Relaxed point defects in In7Te10 (R32)

Each is one defect in a periodic cell, named by the atoms that it adds and removes. Nearby atoms may have rearranged, and its site needn't be the most stable one. Unless it was free, the lattice is the bulk crystal's, which may come from another functional.

Li in place of one In atom (In27LiTe40), relaxed in r2SCAN+rVV10:
68
Lattice="-7.4991 -12.9888 0 -14.9981 0 0 0 -8.6592 -12.6777" pbc="T T T"
Te -7.361 -12.866 -12.619
Te -11.889 -19.857 -11.557
In -14.723 -19.806 -11.508
Te -18.721 -18.619 -11.457
In -17.244 -16.197 -11.488
Te -10.27 -15.403 -11.482
Te -14.373 -13.277 -11.42
In -15.198 -8.564 -11.396
In -12.011 -11.712 -11.152
In -6.247 -17.315 -11.115
In -13.062 -15.796 -11.084
In -4.348 -9.726 -11.147
Te -12.59 -9.1 -10.338
Te -8.27 -19.053 -10.178
Te -16.82 -10.549 -10.198
Te -6.231 -15.099 -9.509
Te -10.163 -12.979 -9.486
Te -6.261 -10.858 -9.533
Te -8.295 -6.957 -8.878
Te -16.784 -15.428 -8.782
Te -12.549 -16.805 -8.566
In -19.319 -16.235 -7.89
In -6.235 -8.643 -7.925
In -15.112 -17.461 -7.685
Li -12.025 -14.23 -7.75
Te -14.362 -12.68 -7.669
In -13.053 -10.238 -7.744
Te -3.711 -7.347 -7.561
Te -10.241 -10.509 -7.497
In -17.223 -9.767 -7.489
In -14.722 -6.149 -7.525
Te -11.878 -6.101 -7.503
Te -7.392 -13.067 -6.418
Te -1.436 -4.354 -6.359
Te -14.875 -8.676 -6.258
Te -17.941 -12.101 -6.247
In -9.808 -12.159 -5.25
Te -19.404 -15.623 -5.099
In -7.242 -15.575 -5.135
In -5.387 -11.525 -5.146
Te -6.772 -9.043 -5.145
Te -11.32 -14.443 -5.038
In -13.769 -13.06 -4.943
In -7.641 -4.461 -4.9
In -4.357 -7.53 -4.787
In -11.854 -5.455 -4.712
Te -15.763 -14.849 -3.904
Te -4.991 -4.925 -3.935
Te -9.393 -6.371 -3.623
Te -13.784 -10.827 -3.303
Te -17.432 -8.65 -3.175
Te -13.774 -6.552 -3.087
Te -9.378 -10.922 -2.718
Te -0.786 -2.485 -2.503
Te -20.003 -12.375 -2.448
In -11.845 -11.871 -1.671
In -19.342 -9.78 -1.569
In -7.643 -12.864 -1.505
In -13.83 -4.296 -1.52
In -7.207 -1.714 -1.286
Te -6.746 -8.245 -1.219
In -5.373 -5.754 -1.245
Te -11.323 -2.886 -1.23
Te -4.371 -1.698 -1.243
In -9.736 -5.202 -1.082
Te -16.413 -12.908 -0.094
Te -17.947 -5.198 -0.072
Te -14.871 -8.574 -0.038

Li in place of one In atom (In27LiTe40, charge -1, atomic moments summing to 0.6 μB), relaxed in r2SCAN+rVV10:
68
Lattice="-7.4991 -12.9888 0 -14.9981 0 0 0 -8.6592 -12.6777" pbc="T T T"
Te -7.463 -12.934 -12.609
Te -10.365 -16.206 -12.267
Te -11.934 -19.912 -11.512
In -14.768 -19.817 -11.498
In -17.251 -16.191 -11.483
Te -18.752 -18.607 -11.441
Te -14.263 -13.326 -11.407
In -12.922 -15.849 -11.261
In -15.136 -8.634 -11.346
In -6.299 -17.318 -11.122
In -11.86 -11.795 -11.067
In -4.364 -9.771 -11.127
Te -12.545 -9.157 -10.304
Te -8.29 -19.103 -10.197
Te -16.826 -10.597 -10.186
Te -6.265 -15.099 -9.512
Te -6.315 -10.854 -9.529
Te -10.002 -12.716 -9.296
Te -16.788 -15.386 -8.792
Te -8.277 -6.872 -8.841
Te -12.435 -16.721 -8.676
In -19.325 -16.213 -7.908
In -6.266 -8.638 -7.919
Li -11.884 -14.151 -7.801
In -14.978 -17.345 -7.748
In -13.025 -10.21 -7.681
Te -14.307 -12.665 -7.64
Te -3.731 -7.353 -7.562
In -17.237 -9.772 -7.492
In -14.761 -6.133 -7.535
Te -11.919 -6.074 -7.535
Te -10.306 -10.054 -7.033
Te -8.972 -17.318 -6.378
Te -7.456 -13.017 -6.386
Te -14.92 -8.656 -6.26
Te -17.95 -12.109 -6.246
In -9.842 -12.061 -5.152
Te -19.443 -15.596 -5.115
In -7.282 -15.547 -5.147
In -5.393 -11.541 -5.131
Te -6.763 -9.047 -5.126
Te -11.3 -14.396 -5.025
In -7.585 -4.38 -4.969
In -13.764 -13.047 -4.91
In -4.36 -7.518 -4.779
In -11.855 -5.437 -4.745
Te -15.768 -14.82 -3.895
Te -4.971 -4.907 -3.917
Te -9.341 -6.305 -3.788
Te -13.752 -10.81 -3.275
Te -17.433 -8.646 -3.171
Te -13.786 -6.525 -3.127
Te -9.344 -10.945 -2.573
Te -0.78 -2.513 -2.49
Te -19.983 -12.396 -2.435
In -11.845 -11.889 -1.625
In -19.336 -9.788 -1.56
In -7.609 -12.925 -1.452
In -13.802 -4.298 -1.508
Te -6.732 -8.244 -1.24
In -5.396 -5.728 -1.222
Te -11.279 -2.965 -1.196
In -7.259 -1.77 -1.248
Te -4.416 -1.729 -1.228
In -9.796 -5.367 -1.14
Te -16.449 -12.928 -0.081
Te -17.96 -5.186 -0.054
Te -14.924 -8.599 -0.043

Li in place of one In atom (In27LiTe40, charge -2), relaxed in r2SCAN+rVV10:
68
Lattice="-7.4991 -12.9888 0 -14.9981 0 0 0 -8.6592 -12.6777" pbc="T T T"
Te -7.483 -12.99 -12.633
Te -8.973 -8.693 -12.64
Te -11.959 -19.938 -11.455
In -14.791 -19.84 -11.484
Te -18.777 -18.632 -11.416
In -17.302 -16.208 -11.446
In -12.888 -15.845 -11.41
Te -14.255 -13.358 -11.429
In -14.965 -8.71 -11.278
In -6.334 -17.35 -11.1
In -11.87 -11.739 -11.073
In -4.338 -9.796 -11.083
Te -8.286 -19.173 -10.211
Te -16.802 -10.603 -10.175
Te -12.433 -9.177 -10.229
Te -9.967 -13.081 -9.598
Te -6.257 -15.103 -9.529
Te -6.325 -10.876 -9.519
Te -12.419 -16.72 -8.75
Te -16.799 -15.365 -8.781
Te -8.291 -6.851 -8.819
In -19.343 -16.243 -7.91
In -11.902 -14.037 -7.886
In -6.337 -8.673 -7.878
In -15.006 -17.323 -7.733
Te -14.243 -12.547 -7.591
Li -12.839 -10.082 -7.593
Te -3.79 -7.38 -7.563
Te -11.975 -6.077 -7.568
In -17.189 -9.745 -7.467
In -14.837 -6.239 -7.498
Te -8.977 -17.285 -6.421
Te -7.499 -12.965 -6.389
Te -10.451 -9.427 -6.447
Te -18.002 -12.124 -6.332
Te -14.912 -8.724 -6.277
In -7.308 -15.506 -5.171
In -9.822 -11.717 -5.225
Te -19.465 -15.627 -5.124
Te -11.243 -14.213 -5.098
In -5.4 -11.555 -5.12
Te -6.754 -9.048 -5.08
In -13.804 -12.938 -4.866
In -7.525 -4.352 -4.949
In -4.339 -7.565 -4.774
In -11.856 -5.495 -4.784
Te -15.74 -14.803 -3.882
Te -9.304 -6.296 -3.854
Te -4.92 -4.922 -3.913
Te -17.415 -8.703 -3.167
Te -13.821 -6.544 -3.176
Te -13.824 -10.812 -3.108
Te -9.289 -11.036 -2.46
Te -0.774 -2.539 -2.495
Te -19.959 -12.418 -2.436
In -11.82 -11.877 -1.577
In -19.327 -9.812 -1.54
In -13.793 -4.332 -1.546
In -7.556 -13.002 -1.373
Te -6.732 -8.273 -1.233
In -5.389 -5.764 -1.231
In -9.797 -5.425 -1.189
Te -11.273 -3.017 -1.226
In -7.274 -1.785 -1.222
Te -4.436 -1.734 -1.207
Te -14.985 -8.625 -0.023
Te -10.534 -7.8 -0.019
Te -17.974 -5.202 -0.04
